Relaxed point defects in Cu2BeSiTe4 (I-4)

Each is one defect in a periodic cell, named by the atoms that it adds and removes. Nearby atoms may have rearranged, and its site needn't be the most stable one. Unless it was free, the lattice is the bulk crystal's, which may come from another functional.

Te in place of one Si atom (Be6Cu12Si5Te25, charge +2), relaxed in r2SCAN+rVV10:
48
Lattice="2.932 -8.796 -5.7439 2.932 8.796 -5.7439 8.796 -2.932 5.7439" pbc="T T T"
Cu 5.838 -2.975 -8.711
Te 7.538 -1.602 -7.522
Te 4.225 1.536 -7.404
Te 4.365 -4.422 -7.224
Si 5.87 -5.847 -5.755
Cu 8.776 -2.935 -5.798
Si 11.692 -0.018 -5.78
Si 5.868 5.845 -5.756
Cu 2.911 -2.969 -5.7
Te 5.877 -0.059 -5.744
Te 4.452 -7.354 -4.283
Te 7.294 -4.345 -4.271
Te 13.126 -4.346 -4.282
Te 10.242 -1.49 -4.281
Te 4.458 4.317 -4.283
Te 7.421 1.692 -4.079
Te 4.256 -1.684 -4.01
Be 5.922 -8.765 -2.971
Cu 2.944 -5.85 -2.912
Cu 8.795 -5.842 -2.878
Be 11.65 -2.969 -2.938
Be 11.712 2.923 -2.874
Be 5.905 -2.99 -2.813
Cu 2.89 0.001 -2.788
Cu 8.788 0.021 -2.828
Be 5.843 2.984 -2.793
Te 10.304 -10.204 -1.492
Te 7.278 -7.364 -1.51
Te 4.434 -4.398 -1.472
Te 10.316 -4.374 -1.465
Te 7.301 -1.521 -1.46
Te 4.451 1.516 -1.461
Te 10.314 1.508 -1.452
Te 7.336 4.377 -1.481
Te 1.381 -1.538 -1.449
Cu 11.717 -11.713 0.001
Cu 5.922 -5.856 0.033
Si 8.836 -2.928 0.008
Cu 5.902 0.011 0.007
Cu 11.71 -0.032 0.009
Si 8.787 2.915 0.013
Te 4.387 -1.453 1.449
Te 10.161 -7.321 1.488
Te 7.402 -4.402 1.503
Te 10.222 -1.432 1.528
Te 7.376 1.433 1.512
Cu 5.887 -2.912 2.865
Be 8.804 0.019 2.885
